Relaxed surfaces of TiSb (P63/mmc)

Miller indices refer to the conventional cell with roughly a = 4.0 Å, c = 6.2 Å. A slab's termination, or an adsorbate's site, needn't be the most stable one. Unless it was free, the lattice is the bulk crystal's, which may come from another functional.

A (31-40) slab (22 Sb and 22 Ti atoms), relaxed in PBEsol with the first 18 atoms held:
44
Lattice="6.19 0 0 0 14.3756 0 0 0 25.5536" pbc="T T F"
Ti 0 8.847 10.861
Ti 3.095 8.847 10.861
Sb 4.642 0.553 11.181
Sb 1.547 6.635 11.5
Ti 0 12.717 11.819
Ti 3.095 12.717 11.819
Sb 4.642 4.423 12.138
Sb 1.547 10.505 12.458
Ti 0 2.212 12.777
Ti 3.095 2.212 12.777
Sb 4.642 8.294 13.096
Sb 1.547 0 13.415
Ti 0 6.082 13.734
Ti 3.095 6.082 13.734
Sb 4.642 12.164 14.054
Sb 1.547 3.87 14.373
Ti 0 9.952 14.692
Ti 3.095 9.952 14.692
Sb 4.642 13.82 7.245
Sb 4.642 3.42 8.166
Ti 0.037 11.868 8.319
Ti 3.058 11.868 8.319
Sb 1.547 9.624 8.638
Ti 3.266 1.181 8.918
Ti 6.019 1.181 8.918
Sb 4.642 7.206 9.269
Sb 1.547 13.544 9.72
Ti 3.208 4.967 9.923
Ti 6.077 4.967 9.923
Sb 4.642 11.056 10.326
Sb 1.547 2.783 10.504
Sb 4.642 1.641 15.05
Sb 1.547 7.743 15.228
Ti 0.113 13.832 15.631
Ti 2.982 13.832 15.631
Sb 4.642 5.255 15.833
Sb 1.547 11.593 16.285
Ti 0.171 3.242 16.636
Ti 2.924 3.242 16.636
Sb 4.642 9.175 16.916
Ti 3.132 6.931 17.235
Ti 6.153 6.931 17.235
Sb 1.547 1.004 17.387
Sb 1.547 4.979 18.309
